Relaxed surfaces of Ti7N8 (P-43m)

Miller indices refer to the conventional cell with roughly a = 8.4 Å. A slab's termination, or an adsorbate's site, needn't be the most stable one. Unless it was free, the lattice is the bulk crystal's, which may come from another functional.

A (100) slab (64 N and 56 Ti atoms), relaxed in r2SCAN:
120
Lattice="8.4367 0 0 0 8.4367 0 0 0 29.6139" pbc="T T F"
N 7.36 1.076 7.217
N 1.076 7.36 7.217
N 3.177 1.052 7.403
N 1.052 3.177 7.403
N 5.27 3.167 7.439
N 3.167 5.27 7.439
N 7.384 5.259 7.403
N 5.259 7.384 7.403
Ti 1.015 1.015 7.503
Ti 7.422 7.422 7.503
Ti 5.332 1.039 7.575
Ti 3.149 3.149 7.575
Ti 7.397 3.105 7.575
Ti 1.039 5.332 7.575
Ti 5.287 5.287 7.575
Ti 3.105 7.397 7.575
N 1.139 1.139 9.314
N 7.298 7.298 9.314
N 5.214 1.054 9.515
N 3.157 3.157 9.523
N 7.383 3.223 9.515
N 1.054 5.214 9.515
N 5.28 5.28 9.523
N 3.223 7.383 9.515
Ti 3.037 0.998 9.605
Ti 0.998 3.037 9.605
Ti 5.328 3.109 9.586
Ti 3.109 5.328 9.586
Ti 7.439 5.4 9.605
Ti 5.4 7.439 9.605
Ti 5.392 0.998 11.595
Ti 7.438 3.045 11.595
Ti 3.099 3.099 11.62
Ti 5.338 5.338 11.62
Ti 0.998 5.392 11.595
Ti 3.045 7.438 11.595
N 3.234 1.054 11.651
N 1.054 3.234 11.651
N 5.266 3.171 11.656
N 7.383 5.203 11.651
N 3.171 5.266 11.656
N 5.203 7.383 11.651
N 7.265 1.171 11.758
N 1.171 7.265 11.758
Ti 7.441 0.996 13.637
Ti 0.996 7.441 13.637
Ti 3.103 1.046 13.691
Ti 1.046 3.103 13.691
N 3.155 3.155 13.748
Ti 5.278 3.159 13.725
Ti 3.159 5.278 13.725
N 5.282 5.282 13.748
Ti 7.391 5.334 13.691
Ti 5.334 7.391 13.691
N 5.271 1.047 13.757
N 1.059 1.059 13.825
N 7.389 3.166 13.757
N 1.047 5.271 13.757
N 3.166 7.389 13.757
N 7.378 7.378 13.825
N 7.378 1.059 15.789
N 1.059 7.378 15.789
N 3.166 1.047 15.857
Ti 5.334 1.046 15.923
Ti 7.391 3.103 15.923
N 1.047 3.166 15.857
Ti 3.159 3.159 15.889
N 5.282 3.155 15.866
Ti 1.046 5.334 15.923
N 3.155 5.282 15.866
Ti 5.278 5.278 15.889
N 7.389 5.271 15.857
Ti 3.103 7.391 15.923
N 5.271 7.389 15.857
Ti 0.996 0.996 15.977
Ti 7.441 7.441 15.977
N 1.171 1.171 17.856
N 7.265 7.265 17.856
Ti 3.045 0.998 18.019
N 5.203 1.054 17.963
Ti 0.998 3.045 18.019
Ti 5.338 3.099 17.994
N 3.171 3.171 17.957
N 7.383 3.234 17.963
N 1.054 5.203 17.963
Ti 3.099 5.338 17.994
N 5.266 5.266 17.957
Ti 7.438 5.392 18.019
N 3.234 7.383 17.963
Ti 5.392 7.438 18.019
Ti 5.4 0.998 20.009
Ti 7.439 3.037 20.009
Ti 3.109 3.109 20.028
Ti 5.328 5.328 20.028
Ti 0.998 5.4 20.009
Ti 3.037 7.439 20.009
N 3.223 1.054 20.099
N 1.054 3.223 20.099
N 5.28 3.157 20.091
N 7.383 5.214 20.099
N 3.157 5.28 20.091
N 5.214 7.383 20.099
N 7.298 1.139 20.3
N 1.139 7.298 20.3
Ti 3.105 1.039 22.039
Ti 1.039 3.105 22.039
Ti 5.287 3.149 22.039
Ti 3.149 5.287 22.039
Ti 7.397 5.332 22.039
Ti 5.332 7.397 22.039
Ti 7.422 1.015 22.111
Ti 1.015 7.422 22.111
N 5.259 1.052 22.211
N 3.167 3.167 22.175
N 7.384 3.177 22.211
N 1.052 5.259 22.211
N 5.27 5.27 22.175
N 3.177 7.384 22.211
N 1.076 1.076 22.397
N 7.36 7.36 22.397

A (110) slab (64 N and 56 Ti atoms), relaxed in r2SCAN:
120
Lattice="8.4367 0 0 0 11.9313 0 0 0 29.628" pbc="T T F"
N 3.195 0 7.52
N 7.408 0 7.51
Ti 1.068 0 7.713
Ti 5.296 0 7.703
N 1.083 1.58 8.788
N 1.083 10.352 8.788
N 5.292 1.475 8.917
N 5.292 10.456 8.917
Ti 3.124 1.409 9.044
Ti 7.451 1.428 9.045
Ti 3.124 10.522 9.044
Ti 7.451 10.503 9.045
N 7.335 0 10.229
N 7.372 3.105 10.23
N 7.372 8.827 10.23
N 3.185 2.993 10.338
N 3.185 8.938 10.338
N 3.226 0 10.387
Ti 1.03 2.861 10.426
Ti 1.03 9.07 10.426
Ti 5.417 0 10.538
Ti 5.331 2.83 10.486
Ti 5.331 9.101 10.486
N 1.146 1.653 11.773
N 1.043 4.42 11.805
N 5.272 4.404 11.819
N 1.043 7.511 11.805
N 5.272 7.528 11.819
N 1.146 10.278 11.773
Ti 3.041 1.383 11.911
N 5.21 1.49 11.889
Ti 7.396 4.224 11.858
Ti 3.143 4.28 11.873
Ti 3.143 7.651 11.873
Ti 7.396 7.707 11.858
N 5.21 10.441 11.889
Ti 3.041 10.548 11.911
Ti 5.288 5.966 13.137
Ti 1.015 5.966 13.204
N 3.146 5.966 13.22
N 7.376 5.966 13.174
Ti 0.992 2.829 13.315
N 3.145 2.965 13.327
N 3.145 8.966 13.327
Ti 0.992 9.102 13.315
N 3.211 0 13.387
Ti 5.373 0 13.351
Ti 5.313 2.927 13.357
N 7.372 2.987 13.357
N 7.372 8.945 13.357
Ti 5.313 9.005 13.357
N 7.258 0 13.546
Ti 7.439 1.451 14.734
N 1.039 4.444 14.692
N 5.258 4.489 14.745
N 5.258 7.442 14.745
N 1.039 7.487 14.692
Ti 7.439 10.48 14.734
Ti 3.07 1.459 14.797
Ti 3.07 4.506 14.831
Ti 3.07 7.425 14.831
Ti 3.07 10.472 14.797
N 1.039 1.521 14.936
N 5.258 1.476 14.883
Ti 7.439 4.514 14.894
Ti 7.439 7.417 14.894
N 1.039 10.41 14.936
N 5.258 10.455 14.883
N 7.258 5.966 16.082
N 3.211 5.966 16.241
N 3.145 3.001 16.302
Ti 5.313 3.039 16.271
N 7.372 2.979 16.271
Ti 0.992 3.137 16.313
Ti 5.373 5.966 16.277
Ti 0.992 8.795 16.313
N 3.145 8.93 16.302
Ti 5.313 8.892 16.271
N 7.372 8.952 16.271
Ti 1.015 0 16.424
N 3.146 0 16.408
Ti 5.288 0 16.491
N 7.376 0 16.454
N 5.21 4.476 17.739
Ti 3.041 4.583 17.717
Ti 3.041 7.349 17.717
N 5.21 7.455 17.739
N 1.043 1.545 17.823
N 5.272 1.562 17.809
Ti 3.143 1.686 17.755
Ti 7.396 1.742 17.77
Ti 3.143 10.246 17.755
Ti 7.396 10.19 17.77
N 1.043 10.386 17.823
N 5.272 10.369 17.809
N 1.146 4.313 17.855
N 1.146 7.618 17.855
Ti 5.331 3.135 19.142
Ti 5.417 5.966 19.09
Ti 5.331 8.796 19.142
Ti 1.03 3.104 19.202
N 3.226 5.966 19.241
Ti 1.03 8.827 19.202
N 3.185 2.972 19.29
N 3.185 8.959 19.29
N 7.372 2.861 19.398
N 7.335 5.966 19.399
N 7.372 9.07 19.398
Ti 7.451 4.537 20.583
Ti 3.124 4.556 20.584
Ti 3.124 7.375 20.584
Ti 7.451 7.394 20.583
N 5.292 4.491 20.711
N 5.292 7.44 20.711
N 1.083 4.386 20.84
N 1.083 7.545 20.84
Ti 1.068 5.966 21.915
Ti 5.296 5.966 21.925
N 3.195 5.966 22.108
N 7.408 5.966 22.118

A (210) slab (96 N and 84 Ti atoms), relaxed in r2SCAN with the first 112 atoms held:
180
Lattice="8.4367 0 0 0 18.865 0 0 0 30.7485" pbc="T T F"
N 1.06 7.046 12.003
Ti 3.046 16.43 12.047
Ti 3.103 7.093 12.132
N 5.268 7.067 12.071
N 7.377 11.721 12.101
N 3.169 11.789 12.08
Ti 5.334 11.849 12.054
Ti 0.997 11.922 12.072
N 5.198 16.514 12.075
N 1.173 16.666 12.126
Ti 7.44 7.076 12.204
Ti 5.391 14.646 12.939
Ti 7.392 0.39 12.989
N 1.049 0.478 13.018
Ti 3.154 0.458 13.012
N 5.279 0.463 13.013
N 7.377 5.149 12.952
N 3.169 5.191 13.009
N 5.268 9.911 13.019
N 1.06 9.969 12.978
N 3.239 14.618 13.024
Ti 5.334 5.224 13.066
Ti 0.997 5.292 13.096
Ti 7.44 9.824 13.12
Ti 3.103 9.854 13.052
N 7.263 14.567 13.175
N 7.263 8.071 13.8
Ti 3.103 12.784 13.923
Ti 7.44 12.814 13.855
Ti 0.997 17.346 13.88
Ti 5.334 17.414 13.909
N 1.049 3.295 13.957
Ti 3.154 3.315 13.964
N 5.279 3.31 13.962
Ti 7.392 3.383 13.987
N 3.239 8.02 13.952
Ti 5.391 7.992 14.037
N 1.06 12.669 13.998
N 5.268 12.727 13.956
N 3.169 17.447 13.966
N 7.377 17.489 14.024
N 1.173 5.972 14.849
Ti 3.103 15.545 14.844
Ti 7.44 15.562 14.771
N 3.157 1.412 14.911
Ti 5.283 1.41 14.916
N 7.388 1.417 14.896
N 5.198 6.124 14.9
Ti 3.046 6.208 14.928
Ti 0.997 10.716 14.904
N 3.169 10.849 14.895
Ti 5.334 10.789 14.921
N 7.377 10.917 14.874
N 5.268 15.571 14.904
Ti 1.045 1.388 14.984
N 1.06 15.592 14.972
Ti 5.334 4.303 15.827
Ti 0.997 4.376 15.845
Ti 3.046 8.884 15.82
N 5.198 8.968 15.848
Ti 1.045 13.704 15.764
N 3.157 13.68 15.837
Ti 5.283 13.682 15.833
N 1.06 18.365 15.776
N 5.268 18.386 15.844
N 3.169 4.243 15.853
N 7.377 4.175 15.874
N 1.173 9.12 15.899
N 7.388 13.675 15.852
Ti 3.103 18.412 15.905
Ti 7.44 18.395 15.977
Ti 5.391 7.1 16.712
N 7.377 16.468 16.725
Ti 3.103 2.308 16.825
N 1.06 2.423 16.751
N 5.268 2.365 16.792
N 3.239 7.072 16.797
Ti 7.392 11.709 16.762
N 1.049 11.797 16.791
Ti 3.154 11.777 16.785
N 5.279 11.782 16.786
N 3.169 16.51 16.782
Ti 5.334 16.543 16.839
Ti 7.44 2.278 16.893
N 7.263 7.021 16.948
Ti 0.997 16.611 16.869
N 7.263 0.525 17.573
Ti 7.44 5.268 17.628
N 3.239 0.474 17.725
Ti 3.103 5.238 17.696
N 5.268 5.181 17.729
Ti 0.997 9.8 17.653
N 3.169 9.901 17.739
Ti 5.334 9.868 17.682
N 1.049 14.614 17.73
Ti 3.154 14.634 17.737
N 5.279 14.629 17.735
Ti 5.391 0.446 17.81
N 1.06 5.123 17.771
N 7.377 9.943 17.797
Ti 7.392 14.702 17.76
Ti 7.44 8.016 18.544
N 7.377 3.371 18.647
Ti 3.103 7.999 18.617
N 1.173 17.291 18.622
Ti 0.997 3.17 18.677
Ti 5.334 3.243 18.694
N 3.169 3.303 18.668
N 1.06 8.046 18.745
N 5.268 8.025 18.677
N 5.198 17.443 18.673
Ti 3.046 17.527 18.701
N 3.191 16.436 7.512
N 7.414 16.434 7.518
Ti 1.062 16.364 7.719
Ti 5.306 16.378 7.688
N 1.085 14.507 8.218
N 5.298 14.584 8.364
Ti 3.121 14.609 8.498
Ti 7.466 14.584 8.526
N 7.375 12.572 9.092
N 3.197 12.657 9.222
N 1.079 17.536 9.246
Ti 1.039 12.74 9.319
N 5.295 17.412 9.299
Ti 5.345 12.773 9.388
Ti 3.116 17.314 9.393
Ti 7.46 17.313 9.431
N 7.335 15.58 10.094
N 1.059 10.794 10.189
N 5.281 10.818 10.203
N 3.214 15.54 10.213
Ti 3.159 10.914 10.319
Ti 7.404 10.949 10.304
Ti 5.408 15.5 10.331
N 1.143 13.483 10.973
N 3.171 8.943 11.113
N 7.388 8.947 11.116
N 5.217 13.64 11.128
N 3.179 18.457 11.13
N 7.377 18.586 11.087
Ti 3.043 13.743 11.19
Ti 1.028 18.276 11.2
Ti 5.337 18.258 11.209
Ti 1.035 8.977 11.308
Ti 5.3 8.998 11.285
Ti 1.035 6.115 19.441
Ti 5.3 6.094 19.464
Ti 1.028 15.681 19.548
Ti 5.337 15.699 19.539
Ti 3.043 1.349 19.558
N 5.217 1.452 19.62
N 3.171 6.149 19.636
N 7.388 6.145 19.632
N 3.179 15.5 19.618
N 7.377 15.371 19.661
N 1.143 1.609 19.775
Ti 7.404 4.144 20.445
Ti 3.159 4.178 20.43
Ti 5.408 18.457 20.418
N 5.281 4.274 20.545
N 3.214 18.417 20.536
N 1.059 4.298 20.56
N 7.335 18.377 20.655
Ti 7.46 16.644 21.317
Ti 5.345 2.319 21.36
Ti 1.039 2.352 21.43
N 5.295 16.545 21.449
Ti 3.116 16.643 21.355
N 3.197 2.435 21.526
N 1.079 16.421 21.502
N 7.375 2.52 21.656
Ti 7.466 0.508 22.222
Ti 3.121 0.483 22.25
N 5.298 0.508 22.384
N 1.085 0.585 22.531
Ti 1.062 17.593 23.029
Ti 5.306 17.579 23.061
N 3.191 17.521 23.236
N 7.414 17.523 23.23
